Relaxed structures from a DFT study of EtOH adsorbed on bare monoclinic HfO2(-111)

They can include metastable forms and reference structures, such as a clean host or a free molecule. Learned potentials proposed many of the starting structures, and made any amorphous part.

A slab (C2H6Hf36O73), relaxed in r2SCAN+rVV10 with the first 36 atoms held:
117
Lattice="11.8704 0 0 -4.9449 11.0328 0 0 0 30" pbc="T T F"
O 7.925 3.174 5
O 2.319 6.852 5
O -3.286 10.529 5
O 10.59 0.415 5.448
O 4.985 4.093 5.448
O -0.62 7.771 5.448
O 4.385 0.5 5.553
O -1.22 4.177 5.553
O 5.045 7.855 5.553
O 8.164 0.628 5.949
Hf 9.442 2.306 5.904
O 2.559 4.306 5.949
Hf 3.837 5.984 5.904
O -3.046 7.983 5.949
Hf -1.768 9.662 5.904
O 1.771 1.988 6.135
O 8.036 5.665 6.135
O 2.431 9.343 6.135
Hf 3.791 2.556 6.16
Hf -1.815 6.234 6.16
Hf 4.451 9.911 6.16
Hf 6.25 0.095 6.445
Hf 0.579 0.316 6.425
Hf 0.645 3.773 6.445
Hf 6.844 3.994 6.425
Hf 6.91 7.45 6.445
Hf 1.239 7.671 6.425
O 5.826 2.099 6.943
O 0.221 5.776 6.943
O 6.486 9.454 6.943
O -0.571 2.208 7.154
O 5.695 5.886 7.154
O 0.089 9.564 7.154
O 8.513 3.061 7.492
O 2.908 6.738 7.492
O -2.697 10.416 7.492
O 3.732 2.888 8.132
O -1.877 6.555 8.126
O 4.391 10.23 8.136
O 6.636 0.172 8.5
O 1.027 3.844 8.498
O 7.289 7.539 8.493
O 0.23 0.261 8.729
O 6.493 3.937 8.732
O 0.888 7.62 8.726
Hf 5.483 2.024 9.03
Hf -0.108 5.7 9.041
Hf 6.141 9.373 9.035
O 4.221 0.429 9.22
O 4.874 7.783 9.233
Hf -0.29 2.227 9.275
O -1.377 4.103 9.257
Hf 5.985 5.915 9.271
Hf 0.373 9.587 9.276
O 9.626 1.661 9.537
Hf 8.537 3.53 9.493
Hf 2.923 7.193 9.516
O -1.581 9.043 9.549
Hf -2.671 10.892 9.491
O 4.05 5.345 9.572
Hf 8.37 0.066 9.748
Hf 2.761 3.772 9.75
Hf -2.841 7.44 9.732
O 8.037 5.511 10.038
O 1.765 1.84 10.06
O 2.421 9.176 10.062
O 7.219 1.911 10.282
O 1.627 5.595 10.268
O -3.991 9.279 10.283
O 4.521 2.894 10.635
O -1.083 6.648 10.595
O 5.194 10.265 10.651
O -0.316 2.528 11.309
O 6.028 6.388 11.277
O 0.378 10.004 11.303
O 8.823 3.552 11.615
O -2.408 10.936 11.622
O 3.176 7.218 11.665
O 2.417 3.661 11.835
O -3.171 7.35 11.831
O 3.08 11.011 11.838
Hf 1.43 1.75 12.322
Hf 7.604 1.98 12.333
Hf -3.602 9.36 12.34
Hf 7.673 5.455 12.355
Hf 1.991 5.641 12.439
Hf 2.061 9.098 12.364
O -0.026 5.081 12.452
Hf 4.478 3.211 12.599
Hf -1.147 6.865 12.574
Hf 5.127 10.566 12.625
O 6.504 3.77 12.653
O 0.237 0.114 12.766
O 5.694 1.448 12.816
Hf -1.231 3.465 12.813
O 0.86 7.415 12.753
O 6.351 8.821 12.797
Hf 5.079 7.131 12.851
Hf -0.531 10.8 12.885
O 3.995 5.24 13.135
O 9.465 1.585 13.241
O -1.751 8.97 13.23
O 3.265 1.678 13.339
O -2.337 5.346 13.347
O 3.931 9.028 13.332
O 0.39 2.747 13.791
O 6.607 6.29 13.776
O 0.99 9.947 13.789
H 1.092 3.93 14.293
O 1.585 4.848 14.459
H 3.345 4.34 15.437
H 3.145 6.834 15.352
C 2.39 4.833 15.645
C 2.614 6.251 16.111
H 1.666 6.752 16.31
H 1.856 4.25 16.399
H 3.219 6.264 17.019

A slab (C2H6Hf36O73), relaxed in r2SCAN+rVV10 with the first 36 atoms held:
117
Lattice="11.8704 0 0 -4.9449 11.0328 0 0 0 30" pbc="T T F"
O 7.925 3.174 5
O 2.319 6.852 5
O -3.286 10.529 5
O 10.59 0.415 5.448
O 4.985 4.093 5.448
O -0.62 7.771 5.448
O 4.385 0.5 5.553
O -1.22 4.177 5.553
O 5.045 7.855 5.553
O 8.164 0.628 5.949
Hf 9.442 2.306 5.904
O 2.559 4.306 5.949
Hf 3.837 5.984 5.904
O -3.046 7.983 5.949
Hf -1.768 9.662 5.904
O 1.771 1.988 6.135
O 8.036 5.665 6.135
O 2.431 9.343 6.135
Hf 3.791 2.556 6.16
Hf -1.815 6.234 6.16
Hf 4.451 9.911 6.16
Hf 6.25 0.095 6.445
Hf 0.579 0.316 6.425
Hf 0.645 3.773 6.445
Hf 6.844 3.994 6.425
Hf 6.91 7.45 6.445
Hf 1.239 7.671 6.425
O 5.826 2.099 6.943
O 0.221 5.776 6.943
O 6.486 9.454 6.943
O -0.571 2.208 7.154
O 5.695 5.886 7.154
O 0.089 9.564 7.154
O 8.513 3.061 7.492
O 2.908 6.738 7.492
O -2.697 10.416 7.492
O 3.731 2.888 8.132
O -1.876 6.556 8.127
O 4.392 10.231 8.135
O 6.635 0.172 8.5
O 1.028 3.845 8.498
O 7.29 7.539 8.493
O 0.23 0.261 8.729
O 6.493 3.937 8.731
O 0.888 7.619 8.728
Hf 5.482 2.024 9.03
Hf -0.107 5.7 9.042
Hf 6.14 9.372 9.035
O 4.22 0.429 9.22
O 4.873 7.783 9.23
Hf -0.29 2.228 9.274
O -1.378 4.104 9.253
Hf 5.985 5.915 9.27
Hf 0.374 9.587 9.275
O 9.626 1.662 9.539
Hf 8.537 3.531 9.493
Hf 2.923 7.193 9.518
Hf -2.671 10.891 9.491
O 4.049 5.345 9.572
O -1.58 9.041 9.551
Hf 8.369 0.067 9.747
Hf -2.84 7.439 9.733
Hf 2.761 3.772 9.751
O 8.037 5.511 10.038
O 1.765 1.84 10.06
O 2.421 9.177 10.061
O 7.218 1.911 10.281
O 1.625 5.593 10.274
O -3.991 9.278 10.282
O 4.521 2.894 10.636
O -1.083 6.641 10.6
O 5.193 10.263 10.65
O -0.313 2.542 11.305
O 6.029 6.394 11.274
O 0.378 10.006 11.302
O 8.823 3.552 11.613
O -2.407 10.937 11.621
O 3.178 7.22 11.663
O 2.42 3.662 11.837
O -3.17 7.352 11.831
O 3.08 11.013 11.837
Hf 1.429 1.751 12.319
Hf 7.603 1.982 12.331
Hf -3.602 9.36 12.338
Hf 7.672 5.458 12.354
Hf 1.995 5.64 12.446
Hf 2.061 9.099 12.364
O -0.02 5.085 12.485
Hf 4.479 3.214 12.6
O 6.503 3.772 12.65
Hf -1.146 6.866 12.579
Hf 5.126 10.568 12.623
O 0.235 0.116 12.756
O 5.693 1.452 12.819
Hf -1.235 3.464 12.813
Hf 5.08 7.135 12.848
O 0.863 7.417 12.753
O 6.353 8.825 12.8
Hf -0.532 10.8 12.884
O 3.999 5.248 13.135
O 9.464 1.587 13.24
O -1.75 8.971 13.23
O 3.264 1.677 13.339
O -2.34 5.346 13.344
O 3.932 9.03 13.329
O 0.378 2.734 13.79
O 6.608 6.292 13.774
O 0.991 9.951 13.787
H 1.068 3.938 14.271
O 1.622 4.811 14.465
H 3.108 3.672 15.358
C 2.489 4.55 15.582
H 3.151 5.409 15.686
H 1.009 3.453 16.692
C 1.667 4.313 16.827
H 1.057 5.187 17.057
H 2.321 4.113 17.677

A slab (C2H6Hf36O73), relaxed in r2SCAN+rVV10 with the first 36 atoms held:
117
Lattice="11.8704 0 0 -4.9449 11.0328 0 0 0 30" pbc="T T F"
O 7.925 3.174 5
O 2.319 6.852 5
O -3.286 10.529 5
O 10.59 0.415 5.448
O 4.985 4.093 5.448
O -0.62 7.771 5.448
O 4.385 0.5 5.553
O -1.22 4.177 5.553
O 5.045 7.855 5.553
O 8.164 0.628 5.949
Hf 9.442 2.306 5.904
O 2.559 4.306 5.949
Hf 3.837 5.984 5.904
O -3.046 7.983 5.949
Hf -1.768 9.662 5.904
O 1.771 1.988 6.135
O 8.036 5.665 6.135
O 2.431 9.343 6.135
Hf 3.791 2.556 6.16
Hf -1.815 6.234 6.16
Hf 4.451 9.911 6.16
Hf 6.25 0.095 6.445
Hf 0.579 0.316 6.425
Hf 0.645 3.773 6.445
Hf 6.844 3.994 6.425
Hf 6.91 7.45 6.445
Hf 1.239 7.671 6.425
O 5.826 2.099 6.943
O 0.221 5.776 6.943
O 6.486 9.454 6.943
O -0.571 2.208 7.154
O 5.695 5.886 7.154
O 0.089 9.564 7.154
O 8.513 3.061 7.492
O 2.908 6.738 7.492
O -2.697 10.416 7.492
O 3.732 2.888 8.133
O -1.876 6.554 8.126
O 4.391 10.231 8.136
O 6.635 0.173 8.5
O 1.028 3.845 8.498
O 7.289 7.538 8.493
O 0.23 0.261 8.73
O 6.493 3.937 8.732
O 0.888 7.619 8.726
Hf 5.482 2.024 9.032
Hf -0.107 5.699 9.041
Hf 6.14 9.372 9.035
O 4.22 0.43 9.222
O 4.873 7.783 9.232
Hf -0.29 2.228 9.274
O -1.377 4.103 9.256
Hf 5.985 5.914 9.27
Hf 0.373 9.587 9.274
O 9.626 1.661 9.538
Hf 8.537 3.53 9.494
Hf 2.923 7.194 9.516
O -1.581 9.041 9.547
Hf -2.672 10.89 9.491
O 4.05 5.345 9.573
Hf 8.369 0.067 9.748
Hf -2.841 7.439 9.732
Hf 2.763 3.772 9.753
O 8.038 5.51 10.038
O 1.765 1.84 10.062
O 2.421 9.178 10.059
O 7.218 1.911 10.283
O 1.627 5.593 10.271
O -3.993 9.275 10.282
O 4.522 2.894 10.64
O -1.081 6.647 10.597
O 5.193 10.264 10.651
O -0.317 2.532 11.308
O 6.031 6.392 11.274
O 0.377 10.001 11.301
O 8.822 3.553 11.617
O -2.411 10.929 11.616
O 3.172 7.223 11.661
O 2.421 3.662 11.841
O -3.17 7.349 11.831
O 3.078 11.012 11.838
Hf 1.427 1.747 12.318
Hf 7.602 1.981 12.334
Hf -3.603 9.357 12.338
Hf 7.672 5.456 12.356
Hf 1.994 5.642 12.441
Hf 2.06 9.099 12.364
O -0.023 5.081 12.462
Hf 4.474 3.211 12.607
Hf -1.146 6.863 12.576
Hf 5.125 10.567 12.624
O 6.5 3.772 12.657
O 0.236 0.114 12.762
O 5.692 1.451 12.821
Hf -1.229 3.463 12.815
Hf 5.079 7.134 12.846
O 0.863 7.413 12.763
O 6.352 8.824 12.799
Hf -0.534 10.797 12.882
O 4 5.257 13.129
O 9.463 1.585 13.242
O -1.751 8.97 13.231
O 3.261 1.662 13.327
O -2.337 5.346 13.348
O 3.931 9.028 13.33
O 0.388 2.739 13.793
O 6.607 6.292 13.775
O 0.989 9.95 13.787
H 1.108 3.926 14.32
O 1.627 4.827 14.459
H 4.165 3.882 15.326
H 2.807 2.801 15.734
C 2.304 4.902 15.721
H 2.816 5.865 15.746
C 3.274 3.763 15.949
H 1.538 4.912 16.502
H 3.608 3.765 16.988

A slab (C2H6Hf36O73), relaxed in r2SCAN+rVV10 with the first 36 atoms held:
117
Lattice="11.8704 0 0 -4.9449 11.0328 0 0 0 30" pbc="T T F"
O 7.925 3.174 5
O 2.319 6.852 5
O -3.286 10.529 5
O 10.59 0.415 5.448
O 4.985 4.093 5.448
O -0.62 7.771 5.448
O 4.385 0.5 5.553
O -1.22 4.177 5.553
O 5.045 7.855 5.553
O 8.164 0.628 5.949
Hf 9.442 2.306 5.904
O 2.559 4.306 5.949
Hf 3.837 5.984 5.904
O -3.046 7.983 5.949
Hf -1.768 9.662 5.904
O 1.771 1.988 6.135
O 8.036 5.665 6.135
O 2.431 9.343 6.135
Hf 3.791 2.556 6.16
Hf -1.815 6.234 6.16
Hf 4.451 9.911 6.16
Hf 6.25 0.095 6.445
Hf 0.579 0.316 6.425
Hf 0.645 3.773 6.445
Hf 6.844 3.994 6.425
Hf 6.91 7.45 6.445
Hf 1.239 7.671 6.425
O 5.826 2.099 6.943
O 0.221 5.776 6.943
O 6.486 9.454 6.943
O -0.571 2.208 7.154
O 5.695 5.886 7.154
O 0.089 9.564 7.154
O 8.513 3.061 7.492
O 2.908 6.738 7.492
O -2.697 10.416 7.492
O 3.731 2.888 8.132
O -1.876 6.556 8.126
O 4.392 10.23 8.136
O 6.636 0.172 8.5
O 1.028 3.845 8.498
O 7.289 7.539 8.493
O 0.23 0.261 8.729
O 6.493 3.937 8.731
O 0.888 7.619 8.727
Hf 5.482 2.024 9.03
Hf -0.107 5.7 9.042
Hf 6.14 9.372 9.035
O 4.221 0.429 9.221
O 4.873 7.783 9.233
Hf -0.29 2.227 9.274
O -1.377 4.103 9.255
Hf 5.985 5.915 9.27
Hf 0.373 9.587 9.275
O 9.626 1.661 9.537
Hf 8.537 3.53 9.493
Hf 2.923 7.192 9.518
O -1.58 9.042 9.549
Hf -2.671 10.892 9.491
O 4.05 5.345 9.572
Hf 8.369 0.067 9.748
Hf -2.841 7.44 9.732
Hf 2.761 3.772 9.751
O 8.038 5.511 10.038
O 1.765 1.84 10.06
O 2.422 9.175 10.062
O 7.219 1.911 10.281
O 1.626 5.593 10.271
O -3.991 9.278 10.282
O 4.521 2.894 10.636
O -1.082 6.646 10.597
O 5.194 10.265 10.65
O -0.316 2.533 11.306
O 6.028 6.39 11.275
O 0.377 10.002 11.302
O 8.822 3.552 11.614
O -2.407 10.936 11.621
O 3.176 7.216 11.665
O 2.419 3.661 11.837
O -3.171 7.351 11.831
O 3.079 11.012 11.837
Hf 1.427 1.752 12.322
Hf 7.604 1.981 12.332
Hf -3.602 9.36 12.339
Hf 7.672 5.457 12.355
Hf 1.992 5.639 12.449
Hf 2.061 9.097 12.364
O -0.023 5.082 12.465
Hf 4.478 3.212 12.6
Hf -1.147 6.865 12.576
Hf 5.126 10.567 12.624
O 6.503 3.771 12.653
O 0.237 0.114 12.762
O 5.692 1.45 12.816
Hf -1.232 3.464 12.813
Hf 5.08 7.135 12.848
O 0.862 7.415 12.758
O 6.352 8.823 12.797
Hf -0.532 10.798 12.883
O 3.998 5.244 13.139
O 9.464 1.585 13.24
O -1.75 8.97 13.23
O 3.264 1.676 13.341
O -2.338 5.346 13.346
O 3.932 9.029 13.328
O 0.383 2.74 13.789
O 6.607 6.292 13.775
O 0.991 9.95 13.787
H 1.093 3.937 14.31
O 1.612 4.834 14.47
H 3.401 5.088 15.447
H 2.722 2.686 15.7
C 2.373 4.815 15.696
H 1.956 5.588 16.347
C 2.315 3.457 16.356
H 1.289 3.183 16.604
H 2.899 3.478 17.277
